Relaxed structures: amorphous SiO2/HfO2 with an oxide layer of 50% Be and 50% Sc

Each slab has the added oxide between SiO2 below and HfO2 above. Learned potentials melted, quenched and relaxed it. DFT then relaxed only its middle, for up to 12 steps.

A slab (Be4Hf24O106Sc4Si24), relaxed in r2SCAN:
162
Lattice="10.5 0 0 0 10.5 0 0 0 28" pbc="T T F"
O 1.267 0.123 5.379
O 0.49 7.967 5.484
O 6.557 0.323 5.573
O 2.345 2.781 5.551
O 9.202 10.196 5.62
O 3.813 0.568 5.691
O 9.549 5.747 5.872
Si 2.338 1.19 6.008
O 1.743 5.409 6.036
O 5.148 8.707 5.98
Si 0.176 9.542 5.951
O 7.135 4.186 6.197
Si 5.132 10.328 6.236
O 4.388 4.452 6.264
Si 0.481 6.482 6.269
O 7.004 6.656 6.293
Si 2.765 4.144 6.406
Si 7.849 10.387 6.504
Si 8.097 5.47 6.573
Si 6.256 7.944 6.911
Si 5.749 4.013 7.087
O 7.51 8.94 7.175
O 1.971 1.234 7.592
O 5.652 2.505 7.641
O 0.181 9.492 7.565
O 7.8 0.941 7.766
O 0.517 6.892 7.843
O 5.297 0.058 7.862
O 2.685 3.723 7.976
O 8.501 5.274 8.148
O 5.387 7.601 8.242
Si 6.307 1.23 8.413
O 5.978 4.854 8.478
Si 0.326 8.301 8.633
Si 2.272 2.344 8.722
Si 7.451 4.673 9.228
O 0.741 2.377 9.296
O 1.631 8.463 9.552
O 9.547 8.553 9.671
O 7.729 3.219 9.813
Si 5.434 8.156 9.768
O 3.309 1.967 9.873
O 6.368 1.286 10.034
O 6.634 9.157 10.009
O 4.068 8.866 10.224
O 10.409 4.353 10.581
O 7.947 5.56 10.617
Be 6.768 10.41 10.737
Si 0.246 2.788 10.757
O 5.689 6.863 10.753
Si 2.561 8.97 10.759
Si 7.617 2.144 11.145
O 2.161 10.485 11.149
O 10.334 6.802 11.232
O 9.386 2.061 11.306
Si 9.444 8.159 11.25
Si 2.771 1.483 11.357
Si 9.598 5.405 11.427
O 1.521 2.499 11.715
Si 6.95 6.485 11.663
O 7.632 0.539 11.803
O 7.984 7.716 11.88
O 2.385 8.04 12.065
O 3.962 1.534 12.367
O 6.964 2.879 12.423
O 10.02 9.151 12.393
Sc 9.388 0.521 12.946
O 9.216 5.092 12.877
O 6.5 5.592 12.906
O 3.918 6.117 13.242
Si 2.836 7.259 13.393
Be 6.77 3.992 13.613
Be 5.343 6.279 13.741
O 0.406 1.284 13.798
Sc 5.251 1.51 13.768
O 1.422 6.648 14.04
O 5.499 10.037 14.056
O 5.39 3.53 14.339
Be 9.059 5.25 14.414
O 3.36 8.325 14.534
Sc 9.954 8.501 14.515
O 5.785 7.404 14.664
O 8.81 10.197 14.673
O 7.918 4.148 14.777
Si 4.974 8.772 14.848
O 2.376 4.145 15.012
Sc 0.717 2.596 15.074
O 10.44 4.625 15.085
Si 1.355 5.401 15.122
O 9.055 6.869 15.051
O 4 1.517 15.376
Hf 4.207 3.576 15.932
O 9.641 2.12 16.396
O 10.03 8.935 16.497
O 4.709 9.053 16.471
O 7.158 1.696 16.628
O 1.583 6.132 16.564
Hf 8.619 0.26 16.687
O 1.671 1.847 16.673
Hf 8.092 3.622 16.679
O 4.258 5.574 16.837
O 7.403 9.062 16.804
O 5.96 3.807 16.949
O 2.208 9.203 16.928
O 7.617 5.643 16.992
Hf 8.538 7.407 17.031
Hf 3.281 0.567 17.077
Hf 3.331 7.403 17.135
O 4.059 2.468 17.718
O 9.86 4.054 17.951
O 9.967 0.312 18.245
Hf 5.985 5.579 18.18
Hf 5.945 2.022 18.306
Hf 0.516 2.164 18.258
Hf 0.709 9.128 18.25
Hf 5.996 9.118 18.287
O 4.764 0.224 18.403
Hf 0.692 5.489 18.373
O 10.02 7.22 18.354
O 4.795 7.402 18.465
O 2.063 7.308 18.749
O 7.25 7.351 18.745
O 7.267 0.305 18.758
O 1.941 0.419 18.778
O 7.192 3.741 18.842
O 1.796 3.827 18.776
O 0.801 2.071 20.408
O 6.048 2.077 20.414
O 0.793 5.575 20.412
O 6.045 5.571 20.399
O 0.795 9.065 20.414
O 6.048 9.066 20.407
O 3.326 2.069 20.607
O 8.574 2.073 20.602
O 3.319 5.571 20.6
O 8.572 5.573 20.611
O 3.323 9.069 20.602
O 8.573 9.074 20.615
Hf 2.21 0.319 20.893
Hf 7.461 0.323 20.897
Hf 2.209 3.82 20.891
Hf 7.458 3.824 20.892
Hf 2.205 7.32 20.896
Hf 7.46 7.322 20.892
Hf 4.794 2.07 21.996
Hf 10.045 2.073 21.991
Hf 4.795 5.57 21.984
Hf 10.043 5.572 21.999
Hf 4.794 9.067 21.989
Hf 10.046 9.072 22.001
O 0.839 0.322 22.364
O 3.647 0.318 22.42
O 6.087 0.32 22.365
O 8.899 0.329 22.425
O 0.838 3.824 22.364
O 3.647 3.822 22.417
O 6.088 3.827 22.364
O 8.896 3.821 22.421
O 0.837 7.323 22.374
O 3.647 7.32 22.416
O 6.087 7.317 22.36
O 8.895 7.323 22.426

A slab (Be4Hf24O106Sc4Si24), relaxed in r2SCAN:
162
Lattice="10.5 0 0 0 10.5 0 0 0 28" pbc="T T F"
O 7.506 3.908 5.017
O 5.923 6.235 5.207
O 10.264 2.8 5.295
Si 8.931 3.667 5.803
Si 6.281 4.722 5.778
O 3.517 6.931 5.836
O 5.306 8.948 5.849
O 1.143 0.468 5.925
O 2.437 2.69 5.931
O 4.933 3.802 5.85
O 4.754 1.205 6.143
O 9.44 5.187 6.113
Si 5.055 7.336 6.073
Si 0.943 2.064 6.21
O 1.452 8.335 6.331
Si 3.985 2.627 6.48
O 1.377 5.684 6.656
Si 2.263 7.018 6.839
Si 4.836 10.209 6.807
Si 1.723 9.815 6.91
O 8.547 2.899 7.186
O 3.308 9.922 7.235
O 6.855 5.044 7.268
Si 10.419 5.594 7.335
O 5.298 7.05 7.66
O 0.447 2.175 7.78
O 3.798 2.827 8.084
O 10.167 6.987 8.111
O 5.816 10.239 8.113
Si 6.586 6.3 8.252
O 7.691 7.498 8.317
O 1.031 9.946 8.331
Si 9.658 3 8.365
O 2.628 7.058 8.419
O 10.247 4.505 8.517
Si 9.087 7.602 9.166
Si 4.541 2.65 9.536
O 6.187 2.911 9.584
O 8.912 2.492 9.69
O 6.344 5.736 9.73
O 9.63 9.049 9.666
Si 5.626 10.452 9.692
Si 0.689 9.515 9.854
O 4.467 1.073 9.96
Si 2.204 6.852 9.976
O 7.107 0.491 10.081
Si 7.432 2.049 10.219
O 1.648 8.323 10.415
O 3.739 3.643 10.523
O 1.108 5.789 10.489
O 8.94 6.734 10.496
O 5.293 9.121 10.526
O 3.58 6.34 10.678
O 0.867 0.141 11.025
Si 6.57 5.812 11.31
Si 3.794 4.949 11.5
Sc 10.029 5.617 11.596
O 7.863 4.875 11.739
O 7.577 2.234 11.817
O 6.624 7.297 11.92
O 5.339 5.038 12.026
Si 5.621 8.572 12.014
Si 1.501 0.36 12.525
O 3.122 0.245 12.633
Si 7.912 3.524 12.668
O 2.822 4.903 12.779
O 4.305 8.162 12.836
O 6.414 9.727 12.835
O 9.49 3.664 13.119
O 0.93 1.707 13.173
O 4.529 2.459 13.228
O 9.013 9.586 13.358
Be 4.12 1.031 13.469
O 10.148 6.362 13.472
O 1.294 9.539 13.534
Be 0.441 3.017 13.645
O 6.862 3.627 13.851
Si 7.569 9.856 13.957
Sc 10.328 8.311 14.056
Si 5.335 3.323 14.273
Hf 3.269 8.987 14.276
O 4.515 0.153 14.723
O 0.942 4.121 14.672
Hf 2.572 5.318 14.698
O 7.78 5.962 14.742
O 2.098 7.223 14.702
O 7.337 0.797 14.762
O 4.596 4.655 14.909
Hf 9.442 4.991 14.945
O 7.344 8.749 15.195
Be 5.723 0.83 15.513
Sc 6.301 6.867 15.549
O 4.603 7.981 15.586
Be 8.377 1.648 15.665
O 5.434 2.446 15.683
O 8.686 3.17 15.72
O 10.014 8.891 15.962
O 2.634 9.471 16.577
O 8.947 0.706 16.812
O 2.954 4.952 16.876
O 9.546 5.538 16.893
O 6.002 0.058 16.968
O 6.158 5.347 17.04
Hf 8.043 9.344 17.05
Hf 4.724 3.739 17.181
Hf 4.482 9.065 17.343
Hf 0.856 9.119 17.388
Sc 8.103 3.997 17.527
O 6.511 7.967 17.555
O 6.545 2.927 18.104
O 1.226 7.354 18.129
O 4.13 2.177 18.155
O 9.231 8.259 18.261
O 4.126 7.399 18.445
O 9.438 3.009 18.509
Hf 2.629 5.938 18.602
Hf 5.75 1.177 18.722
Hf 9.504 1.152 18.746
Hf 5.985 6.4 18.732
Hf 9.826 6.386 18.672
O 0.622 10.421 18.878
O 7.778 0.067 19.073
O 4.465 4.954 19.11
O 7.904 5.499 19.102
O 4.524 10.083 19.141
O 0.875 5.118 19.211
O 2.61 1.063 20.83
O 6.11 1.067 20.83
O 9.611 1.062 20.831
O 2.609 6.31 20.814
O 6.106 6.314 20.813
O 9.612 6.311 20.817
O 2.61 3.781 21.015
O 6.111 3.785 21.017
O 9.614 3.781 21.013
O 2.609 9.036 21.021
O 6.111 9.039 21.025
O 9.609 9.035 21.021
Hf 0.862 4.897 21.296
Hf 4.36 4.897 21.295
Hf 7.863 4.897 21.294
Hf 0.86 10.149 21.313
Hf 4.36 10.149 21.312
Hf 7.861 10.151 21.314
Hf 2.61 2.313 22.412
Hf 6.112 2.315 22.412
Hf 9.612 2.315 22.412
Hf 2.609 7.556 22.403
Hf 6.109 7.557 22.403
Hf 9.61 7.559 22.404
O 0.863 1.016 22.789
O 4.361 1.015 22.788
O 7.861 1.018 22.789
O 0.86 3.459 22.831
O 4.359 3.458 22.828
O 7.863 3.46 22.827
O 0.863 6.261 22.773
O 4.358 6.26 22.771
O 7.858 6.263 22.767
O 0.858 8.703 22.834
O 4.358 8.701 22.832
O 7.861 8.703 22.836

A slab (Be4Hf24O106Sc4Si24), relaxed in r2SCAN:
162
Lattice="10.5 0 0 0 10.5 0 0 0 28" pbc="T T F"
O 0.204 5.249 5.23
O 2.096 7.242 5.364
O 9.776 2.42 5.485
O 7.091 1.838 5.631
O 10 7.893 5.586
O 7.37 8.236 5.569
O 4.869 7.239 5.699
O 8.949 10.359 5.694
Si 0.604 6.722 5.851
Si 8.625 1.405 6.117
Si 10.411 3.842 6.067
O 4.255 3.054 6.235
Si 3.409 7.758 6.208
Si 8.78 8.806 6.167
O 3.461 9.398 6.233
Si 6.324 7.329 6.421
Si 5.748 2.313 6.518
O 1.421 3.504 6.65
O 7.015 5.874 6.61
O 5.224 0.851 7.039
O 9.135 4.276 6.98
O 2.651 1.291 7.226
Si 2.862 2.906 7.157
Si 3.783 0.12 7.264
O 6.499 3.457 7.39
Si 7.624 4.631 7.434
O 0.657 6.54 7.468
O 3.221 7.095 7.686
O 8.755 1.414 7.76
O 8.639 8.682 7.816
O 6.136 8.044 7.885
Si 1.826 6.92 8.51
O 3.176 3.6 8.615
O 3.758 9.966 8.725
Si 7.291 8.768 8.775
O 7.843 4.937 8.998
O 7.026 10.352 9.023
O 1.496 8.459 9.071
Si 8.475 0.695 9.163
O 1.882 5.73 9.615
O 9.793 10.27 9.59
Si 2.873 4.484 9.906
O 7.477 7.628 9.94
Si 0.294 9.029 10.032
Si 7.677 6.024 10.24
O 9.979 7.693 10.233
O 8.16 1.731 10.303
O 4.262 5.187 10.318
Si 3.789 10.333 10.307
O 2.605 0.942 10.475
O 5.124 0.609 10.943
O 0.325 2.267 11.054
O 2.537 3.521 11.161
O 3.716 9.002 11.198
O 8.918 5.761 11.326
O 6.457 5.859 11.324
Si 1.851 2.043 11.38
Be 9.611 7.135 11.512
O 0.839 9.51 11.527
Si 5.204 4.902 11.562
O 5.838 3.427 11.717
Sc 9.229 1.62 11.877
Si 5.539 0.654 12.499
Be 9.17 4.783 12.509
Be 4.446 8.738 12.464
O 8.439 3.437 12.56
O 6.971 1.39 12.803
O 9.745 7.905 12.841
Si 6.909 3.024 12.859
Si 0.009 9.416 12.925
O 1.944 1.551 12.952
O 4.372 5.117 12.994
O 9.493 0.107 13.11
O 5.467 9.696 13.19
O 4.516 1.609 13.365
O 1.851 6.386 13.463
O 4.17 7.709 13.571
Si 3.43 6.305 13.723
O 9.86 5.219 13.789
Si 3.073 1.328 14.074
O 6.511 3.615 14.294
O 0.799 9.062 14.319
Hf 0.221 7.057 14.459
O 3.051 10.387 14.814
O 3.026 2.579 15.124
Be 9.055 5.189 15.078
Hf 4.715 3.871 15.226
O 3.666 5.787 15.245
Sc 4.661 9.087 15.245
O 8.898 6.705 15.494
O 8.658 4.319 16.267
O 5.675 10.372 16.332
O 5.436 2.351 16.419
O 0.95 7.454 16.392
O 6.168 7.76 16.441
Sc 1.63 9.739 16.37
O 0.836 1.156 16.556
O 6.103 4.749 16.631
O 1.099 4.454 16.712
O 3.493 8.257 16.831
Sc 7.493 9.519 16.836
Hf 7.465 2.8 16.911
O 3.512 4.207 16.93
O 9.79 9.563 16.9
O 8.108 0.929 17.01
Hf 2.409 6.051 17.042
Hf 7.583 6.279 17.044
Hf 2.387 2.451 17.223
O 3.188 0.517 17.389
Hf 10.058 0.85 18.036
Hf 5.028 0.92 17.961
O 8.188 8.075 17.97
O 9.073 2.735 18.241
Hf 10.269 4.346 18.191
Hf 5.018 7.815 18.188
Hf 10.197 7.895 18.17
Hf 4.942 4.323 18.338
O 9.142 5.96 18.289
O 3.836 6.151 18.431
O 3.868 2.575 18.645
O 0.917 9.618 18.648
O 6.036 9.635 18.641
O 1.041 2.61 18.71
O 6.433 2.756 18.662
O 1.124 6.214 18.681
O 6.307 6.173 18.708
O 5.107 0.895 20.338
O 10.358 0.896 20.337
O 5.107 4.395 20.34
O 10.358 4.394 20.335
O 5.107 7.894 20.336
O 10.356 7.901 20.336
O 2.386 0.899 20.532
O 7.636 0.893 20.537
O 2.386 4.398 20.534
O 7.634 4.392 20.534
O 2.385 7.9 20.529
O 7.635 7.896 20.535
Hf 1.272 2.648 20.82
Hf 6.52 2.642 20.823
Hf 1.271 6.15 20.817
Hf 6.521 6.144 20.822
Hf 1.268 9.65 20.818
Hf 6.521 9.645 20.823
Hf 3.855 0.896 21.923
Hf 9.108 0.894 21.925
Hf 3.857 4.397 21.925
Hf 9.108 4.394 21.921
Hf 3.855 7.898 21.92
Hf 9.107 7.897 21.923
O 2.71 2.649 22.349
O 5.152 2.645 22.297
O 10.403 2.648 22.293
O 2.711 6.15 22.344
O 5.154 6.149 22.296
O 7.963 6.144 22.345
O 10.404 6.149 22.29
O 2.704 9.649 22.348
O 5.146 9.645 22.291
O 10.399 9.65 22.293
O 7.961 2.645 22.35
O 7.956 9.645 22.356

A slab (Be4Hf24O106Sc4Si24), relaxed in r2SCAN:
162
Lattice="10.5 0 0 0 10.5 0 0 0 28" pbc="T T F"
O 7.592 0.254 5.208
O 5.003 0.852 5.199
O 8.409 8.034 5.214
O 10.147 10.115 5.434
O 2.281 0.068 5.485
O 4.732 4.597 5.648
O 7.334 5.437 5.586
Si 8.635 9.6 5.736
O 6.743 2.852 5.754
Si 6.46 1.243 5.869
O 2.041 4.934 5.922
Si 3.574 0.929 5.997
O 3.147 2.494 5.952
O 9.927 5.965 6.019
Si 8.407 6.592 6.044
Si 6.264 4.363 6.204
Si 3.355 4.049 6.337
Si 0.918 10.482 6.383
Si 0.693 5.272 6.79
O 0.814 1.424 7.105
O 8.428 9.501 7.345
O 3.861 0.274 7.473
O 6.341 0.931 7.461
O 0.218 3.897 7.455
O 7.872 6.981 7.536
O 0.94 9.397 7.587
O 5.873 8.886 7.652
O 6.105 4.55 7.835
O 3.555 4.084 7.963
O 1.153 6.205 8.017
Si 7.405 8.448 8.041
Si 5.293 10.36 8.114
Si 0.314 2.493 8.196
O 9.287 2.164 8.589
Si 4.897 4.13 8.876
Si 0.469 9.436 9.184
O 1.241 2.513 9.543
Si 0.874 6.498 9.562
O 0.132 7.928 9.624
O 7.586 8.5 9.625
O 9.684 10.358 9.571
O 4.681 5.498 9.666
O 5.176 10.406 9.722
O 5.237 2.839 9.765
Si 9.005 1.304 9.938
O 4.142 8.072 10.096
O 1.667 9.867 10.221
O 10.332 5.478 10.279
O 7.477 1.542 10.373
O 2.244 6.385 10.399
Si 3.857 6.531 10.552
Si 4.799 9.321 10.866
Si 6.283 2.498 10.986
Si 0.905 2.374 11.142
O 9.879 1.833 11.212
Si 7.48 8.109 11.176
O 7.449 6.506 11.335
O 6.706 3.966 11.55
O 6.102 8.826 11.694
Si 2.084 10.236 11.743
Si 10.408 5.01 11.822
O 1.896 1.344 11.892
O 0.969 3.788 11.927
O 3.712 9.994 11.923
O 4.425 6.279 11.996
O 8.729 8.708 12.015
O 5.613 1.704 12.191
Si 7.469 5.184 12.287
O 8.98 4.608 12.404
O 0.393 6.248 12.787
O 1.314 9.47 12.979
Hf 9.853 8.705 13.576
O 6.915 5.641 13.748
Sc 4.799 1.097 13.801
Sc 4.797 6.222 13.836
O 2.733 5.721 13.973
Si 1.168 6.048 14.218
O 4.04 8.127 14.17
O 3.315 2.569 14.257
O 6.091 9.847 14.282
Be 5.421 8.55 14.645
O 8.753 7.501 14.693
O 9.218 10.265 14.656
O 0.855 7.53 14.881
Sc 2.488 8.919 15.027
Be 2.455 1.555 15.075
Be 7.476 6.559 15.066
O 0.837 4.831 15.211
O 3.379 0.274 15.312
O 0.985 1.615 15.396
Hf 2.851 4.185 15.4
O 5.821 1.504 15.526
O 4.656 5.063 15.501
O 6.015 7.344 15.451
Hf 7.339 0.033 15.642
Hf 10.309 0.565 16.428
O 8.136 6.048 16.619
Sc 9.637 7.442 16.617
O 1.032 9.448 16.609
O 8.397 1.529 16.677
O 3.461 8.399 16.81
O 3.089 2.496 16.88
O 8.549 9.177 16.917
Hf 4.506 0.943 17.012
O 2.854 5.555 17.019
Hf 4.652 6.619 16.995
O 6.128 10.185 17.36
O 5.558 4.995 18.022
O 0.717 7.275 18.07
O 5.566 2.344 18.168
O 0.447 1.008 18.251
Be 4.777 3.713 18.337
O 6.086 7.434 18.259
Hf 2.157 8.883 18.27
Hf 7.544 2.075 18.441
Hf 7.393 5.715 18.445
Hf 1.856 2.322 18.548
O 0.777 3.935 18.46
Hf 1.742 5.647 18.608
Hf 7.353 8.995 18.55
O 3.236 0.272 18.662
O 8.253 3.865 18.925
O 3.213 7.252 19.029
O 8.567 7.356 18.996
O 8.241 0.322 19.104
O 3.413 3.824 19.08
O 2.062 2.09 20.645
O 2.059 5.594 20.65
O 2.057 9.085 20.645
O 7.31 2.094 20.657
O 7.306 5.596 20.662
O 7.304 9.089 20.658
O 4.59 2.09 20.847
O 4.589 5.59 20.843
O 9.837 2.092 20.851
O 9.835 5.591 20.85
O 4.586 9.087 20.852
O 9.833 9.087 20.855
Hf 3.477 0.338 21.129
Hf 8.725 0.339 21.14
Hf 3.475 3.839 21.128
Hf 8.723 3.84 21.143
Hf 3.472 7.338 21.131
Hf 8.719 7.339 21.145
Hf 0.815 2.088 22.234
Hf 6.06 2.088 22.24
Hf 0.81 5.588 22.236
Hf 6.054 5.589 22.244
Hf 0.813 9.085 22.235
Hf 6.058 9.087 22.244
O 2.108 0.336 22.599
O 7.355 0.341 22.611
O 2.108 3.835 22.603
O 7.354 3.836 22.618
O 2.108 7.341 22.609
O 7.355 7.343 22.623
O 4.913 0.34 22.663
O 10.168 0.339 22.663
O 4.912 3.841 22.66
O 10.167 3.842 22.665
O 4.911 7.335 22.663
O 10.166 7.336 22.667

A slab (Be4Hf24O106Sc4Si24), relaxed in r2SCAN:
162
Lattice="10.5 0 0 0 10.5 0 0 0 28" pbc="T T F"
O 1.678 7.81 5.147
O 2.26 10.498 5.38
O 1.025 2.388 5.59
O 1.518 5.007 5.645
O 9.948 6.637 5.613
O 4.038 8.484 5.8
O 7.526 5.428 5.918
Si 1.042 6.544 5.929
Si 2.509 8.99 5.905
O 3.497 2.172 6.245
Si 2.102 1.363 6.255
O 5.747 3.474 6.32
O 9.637 4.157 6.338
O 5.216 6.1 6.28
O 5.687 0.768 6.405
Si 0.705 3.779 6.365
Si 9.001 5.64 6.467
Si 6.244 4.941 6.766
Si 4.938 7.596 6.808
Si 4.978 2.168 6.86
O 6.199 8.6 7.08
O 1.365 6.654 7.528
O 2.074 9.091 7.458
Si 6.011 10.142 7.547
O 1.629 1.094 7.804
O 0.963 3.523 7.967
O 8.922 6.267 7.959
O 7.383 0.137 8.214
O 4.189 7.248 8.176
O 9.574 1.588 8.264
O 6.573 4.87 8.373
O 4.911 2.234 8.503
Si 1.471 7.997 8.453
Si 0.591 2.062 8.607
O 4.709 10.22 8.572
O 10.448 8.305 8.88
Si 8.236 1.189 9.082
O 7.35 2.509 9.134
Si 9.198 7.283 9.201
Si 4.639 1.005 9.585
O 7.791 8.028 9.584
Si 6.855 3.928 9.675
Si 3.937 7.324 9.748
O 2.426 7.953 9.785
O 0.769 1.875 10.234
O 3.198 1.032 10.334
O 3.766 5.84 10.314
O 9.614 6.449 10.532
O 5.22 7.979 10.501
O 8.763 0.715 10.559
O 5.549 3.917 10.645
O 8.129 4.33 10.578
O 5.753 0.942 10.72
Be 10.286 0.608 10.905
O 2.906 3.527 10.888
Si 6.811 7.889 10.91
Si 2.249 2.075 11.107
Si 4.146 4.539 11.139
Si 8.57 5.61 11.467
O 7.167 6.457 11.598
O 0.461 10.09 11.7
Sc 7.149 0.42 11.936
O 7.153 9.011 11.99
O 1.778 1.898 12.587
O 4.265 4.929 12.714
O 9.222 5.221 12.859
Si 0.676 9.556 13.193
O 0.142 7.99 13.402
O 7.417 1.318 13.622
O 2.185 9.469 13.746
Be 0.933 2.054 13.807
O 2.729 6.866 13.871
Be 1.139 6.976 14.042
Si 3.527 5.433 14.067
Be 3.284 8.499 14.114
O 10.066 10.359 14.145
O 10.111 2.71 14.189
O 2.503 4.2 14.495
Sc 9.431 4.767 14.739
O 4.693 8.738 14.667
Sc 9.049 8.126 14.76
Hf 8.8 1.42 14.915
O 4.478 2.439 14.967
O 7.432 9.284 15.022
O 1.722 1.749 15.121
Si 2.951 2.818 15.229
O 4.637 5.538 15.24
O 0.503 6.21 15.185
O 8.131 6.395 15.19
O 8.008 3.364 15.382
Sc 6.076 3.769 15.451
Si 5.952 9.018 15.59
O 6.092 7.755 16.715
O 5.695 10.206 16.748
O 9.755 0.523 16.803
O 9.596 8.023 16.753
O 2.918 2.729 16.909
O 2.663 7.753 16.902
O 6.048 2.533 17.008
O 2.757 0.098 17.131
O 6.259 5.152 17.096
O 9.614 5.23 17.066
O 2.585 5.316 17.08
Hf 1.082 1.238 17.166
Hf 4.323 6.495 17.221
Hf 7.905 6.511 17.218
Hf 0.892 6.589 17.21
Hf 4.496 1.35 17.407
O 0.79 2.867 18.284
Hf 9.539 9.437 18.39
Hf 2.649 9.101 18.5
Hf 6.295 3.78 18.629
Hf 2.676 4.02 18.582
O 7.889 8.04 18.582
O 0.815 8.138 18.601
Hf 6.197 9.211 18.578
O 8.04 2.828 18.686
Hf 9.583 3.978 18.655
O 4.446 8.037 18.671
O 0.865 0.131 18.912
O 4.391 2.777 18.905
O 4.356 5.352 18.94
O 4.537 0.104 19.024
O 0.919 5.361 19.011
O 7.916 5.367 19.032
O 7.852 10.486 18.986
O 2.653 4.207 20.664
O 6.156 4.207 20.666
O 9.656 4.209 20.668
O 2.655 9.457 20.653
O 6.152 9.46 20.654
O 9.656 9.463 20.652
O 2.654 1.484 20.848
O 9.655 1.488 20.849
O 9.655 6.734 20.848
O 6.155 1.484 20.852
O 2.655 6.731 20.859
O 6.156 6.732 20.858
Hf 0.904 0.369 21.135
Hf 4.403 0.368 21.134
Hf 7.905 0.371 21.134
Hf 0.904 5.617 21.148
Hf 4.405 5.617 21.149
Hf 7.906 5.617 21.15
Hf 2.655 2.95 22.244
Hf 6.155 2.95 22.246
Hf 9.655 2.95 22.248
Hf 2.655 8.206 22.241
Hf 6.156 8.206 22.24
Hf 9.656 8.205 22.235
O 0.906 4.243 22.62
O 4.403 4.243 22.619
O 7.904 4.243 22.622
O 0.904 9.496 22.606
O 4.403 9.497 22.607
O 7.901 9.496 22.603
O 0.905 1.8 22.666
O 4.403 1.801 22.664
O 7.905 1.801 22.668
O 0.9 7.056 22.67
O 4.405 7.056 22.673
O 7.909 7.057 22.67

A slab (Be4Hf24O106Sc4Si24), relaxed in r2SCAN:
162
Lattice="10.5 0 0 0 10.5 0 0 0 28" pbc="T T F"
O 0.426 2.668 5.097
O 3.056 2.138 5.219
O 5.72 2.302 5.162
O 8.345 2.953 5.249
O 6.562 4.777 5.728
Si 6.883 3.196 5.857
Si 4.426 1.811 6.01
Si 9.728 3.36 5.957
Si 1.737 2.535 6.053
O 10.031 4.957 6.082
O 4.343 6.039 6.052
O 3.531 8.483 6.13
O 1.696 6.511 6.231
O 4.562 0.267 6.386
Si 3.181 6.99 6.632
O 1.871 3.975 6.821
Si 5.746 5.693 6.776
Si 0.891 5.282 6.922
O 1.403 1.349 7.129
O 6.633 6.939 7.264
Si 4.098 9.515 7.253
O 4.299 2.592 7.433
O 6.863 2.815 7.452
O 9.836 2.84 7.512
O 9.449 0.381 7.987
Si 0.095 1.511 8.084
O 5.412 4.876 8.138
O 5.341 8.984 8.142
Si 5.512 3.273 8.252
O 3.284 7.019 8.267
O 7.892 8.933 8.314
O 2.936 9.624 8.405
O 0.522 5.616 8.461
Si 6.588 8.017 8.468
Si 8.614 10.069 9.139
Si 2.876 8.253 9.306
O 0.649 1.703 9.591
O 5.357 2.752 9.731
O 1.34 8.213 9.817
Si 10.31 5.494 9.893
O 9.07 6.554 9.929
O 6.547 7.301 9.918
O 7.355 0.155 9.991
O 9.637 4.012 10.067
O 9.633 9.589 10.279
O 7.225 4.793 10.644
O 3.84 8.3 10.61
Si 7.639 6.383 10.673
O 3.025 1.93 10.86
Si 0.522 9.114 10.904
Si 1.444 1.513 10.992
Si 4.568 2.311 11.042
O 7.883 2.237 11.133
Si 8.39 3.746 11.064
O 0.78 5.747 11.163
O 1.38 10.421 11.337
Si 7.065 0.867 11.408
O 5.447 1.055 11.614
O 4.821 3.518 12.105
O 0.801 2.377 12.185
O 7.79 6.707 12.24
Si 3.795 8.101 12.233
O 0.239 8.16 12.173
Si 1.015 6.743 12.448
O 2.589 7.083 12.538
O 8.972 4.038 12.559
O 7.526 10.489 12.695
O 5.102 7.314 12.796
Be 10.153 3.059 12.852
O 3.726 9.494 13.046
Si 5.508 3.279 13.548
O 6.869 2.455 13.681
Hf 6.591 6.656 13.746
O 0.578 6.108 13.827
O 5.985 4.718 14.211
O 9.855 2.674 14.334
Si 7.405 10.157 14.277
Sc 4.003 0.341 14.361
O 4.357 2.453 14.369
O 7.348 8.483 14.379
Sc 8.147 3.722 14.517
O 5.94 10.487 15.037
O 8.698 0.065 15.14
O 2.149 0.666 15.123
Be 10.297 6.136 15.071
O 8.871 5.519 15.165
Hf 0.968 2.317 15.32
O 2.307 3.754 15.436
Be 3.71 3.219 15.519
Be 7.104 8.084 15.824
O 6.522 6.712 15.971
O 0.375 6.349 16.596
O 4.402 3.654 16.8
O 3.965 1.114 16.88
O 0.351 1.182 16.876
O 0.247 3.693 16.876
O 7.417 3.997 16.853
O 3.856 9.117 16.9
O 3.833 6.204 16.961
O 7.375 9.048 16.952
O 0.385 9.197 16.953
Hf 9.113 0.002 17.149
O 7.347 1.152 17.076
Sc 2.048 5.201 17.118
Sc 9.218 5.085 17.175
Hf 5.627 5.24 17.158
Hf 2.167 10.406 17.195
Hf 5.644 0.046 17.284
O 8.965 6.72 18.339
Hf 0.322 7.79 18.345
Hf 3.798 7.735 18.388
Hf 0.364 2.554 18.54
Hf 3.923 2.557 18.476
Hf 7.4 2.633 18.473
O 2.15 1.413 18.595
O 2.005 6.711 18.587
O 5.726 6.692 18.594
Hf 7.354 7.873 18.61
O 9.159 1.443 18.682
O 5.619 1.474 18.788
O 2.192 3.954 18.81
O 5.678 4.035 18.923
O 9.147 3.963 18.949
O 2.153 9.194 18.891
O 5.648 9.249 18.906
O 9.088 9.229 18.895
O 0.388 2.844 20.586
O 3.89 2.844 20.583
O 7.397 2.842 20.587
O 0.387 8.095 20.576
O 3.889 8.096 20.576
O 7.393 8.091 20.578
O 0.387 0.122 20.77
O 3.891 0.122 20.772
O 7.39 0.119 20.767
O 0.385 5.369 20.778
O 3.887 5.368 20.779
O 7.39 5.368 20.779
Hf 2.135 4.255 21.069
Hf 5.638 4.256 21.07
Hf 9.137 4.251 21.073
Hf 2.137 9.508 21.056
Hf 5.639 9.505 21.06
Hf 9.138 9.502 21.056
Hf 0.387 1.587 22.166
Hf 3.89 1.591 22.165
Hf 7.391 1.584 22.165
Hf 0.386 6.843 22.162
Hf 3.886 6.844 22.163
Hf 7.388 6.841 22.165
O 2.14 2.882 22.54
O 5.637 2.882 22.54
O 9.139 2.879 22.548
O 2.135 8.135 22.528
O 5.634 8.137 22.534
O 9.138 8.134 22.534
O 2.138 0.441 22.585
O 5.643 0.44 22.588
O 9.137 0.435 22.586
O 2.135 5.694 22.593
O 5.638 5.696 22.592
O 9.136 5.692 22.596
